Relaxed structures: P63/mmc Ru(0001) on P42/mnm IrO2(101)

4 cells of Ru(0001) on 1 of IrO2(101), with [1-100] along [010]; the film is strained by +1.4% and −4.4% in the plane and +0.9% along its normal. The learned potential PET-MAD placed the film on the substrate, for up to three pairs of terminations. DFT then relaxed up to 6 Å on each side of the interface, with the rest of the substrate held and the rest of the film rigid, and the same atoms of each slab alone.

The interface (Ir10O20Ru24), relaxed in r2SCAN+rVV10:
54
Lattice="4.4701 0 0 0 5.4736 0 0 0 38.4" pbc="T T F"
O 1.369 0.692 7.106
O 0.859 3.43 7.103
Ir 0.114 1.889 7.904
Ir 2.117 4.625 7.904
O 3.6 0.245 8.672
O 3.098 2.982 8.67
O 0.831 1.629 9.707
O 1.407 4.37 9.709
Ir 4.449 0.001 10.463
Ir 2.253 2.737 10.463
O 3.081 1.118 11.269
O 3.622 3.854 11.269
O 1.38 2.519 12.262
O 0.855 5.256 12.262
Ir 2.235 0.909 13.059
Ir 0 3.646 13.059
O 3.644 2.016 13.838
O 3.076 4.76 13.842
O 0.836 3.444 14.846
O 1.405 0.708 14.855
Ir 4.466 1.822 15.637
Ir 2.243 4.552 15.631
O 3.045 2.905 16.343
O 3.657 0.177 16.387
O 1.429 4.362 17.448
O 0.768 1.63 17.477
Ir 2.166 2.71 18.251
Ir 0.007 5.446 18.257
O 3.681 3.775 18.859
O 2.948 1.007 19.011
Ru 1.715 0.144 20.61
Ru 3.942 1.485 20.739
Ru 1.684 2.866 20.737
Ru 3.949 4.172 20.748
Ru 0.21 0.158 22.804
Ru 2.421 1.517 22.803
Ru 0.196 2.882 22.83
Ru 2.417 4.278 22.789
Ru 1.708 0.163 24.939
Ru 1.71 2.907 24.944
Ru 3.942 1.53 24.954
Ru 3.944 4.276 24.954
Ru 0.181 0.168 27.11
Ru 2.416 1.536 27.11
Ru 0.181 2.905 27.11
Ru 2.416 4.273 27.11
Ru 1.697 0.169 29.271
Ru 3.932 1.537 29.271
Ru 1.697 2.905 29.271
Ru 3.932 4.274 29.271
Ru 0.172 0.169 31.348
Ru 2.407 1.537 31.348
Ru 0.172 2.905 31.348
Ru 2.407 4.274 31.348

The strained slab of P63/mmc Ru(0001) alone (Ru24), relaxed in r2SCAN+rVV10:
24
Lattice="4.4701 0 0 0 5.4736 0 0 0 24" pbc="T T F"
Ru 1.753 0.134 6.694
Ru 3.988 1.502 6.694
Ru 1.753 2.871 6.694
Ru 3.988 4.239 6.694
Ru 0.227 0.134 8.766
Ru 2.462 1.502 8.766
Ru 0.227 2.871 8.766
Ru 2.462 4.239 8.766
Ru 1.748 0.134 10.908
Ru 3.983 1.502 10.908
Ru 1.748 2.871 10.908
Ru 3.983 4.239 10.908
Ru 0.229 0.134 13.067
Ru 2.464 1.503 13.067
Ru 0.229 2.871 13.067
Ru 2.464 4.239 13.067
Ru 1.745 0.135 15.229
Ru 3.98 1.503 15.229
Ru 1.745 2.872 15.229
Ru 3.98 4.24 15.229
Ru 0.22 0.135 17.306
Ru 2.455 1.503 17.306
Ru 0.22 2.872 17.306
Ru 2.455 4.24 17.306
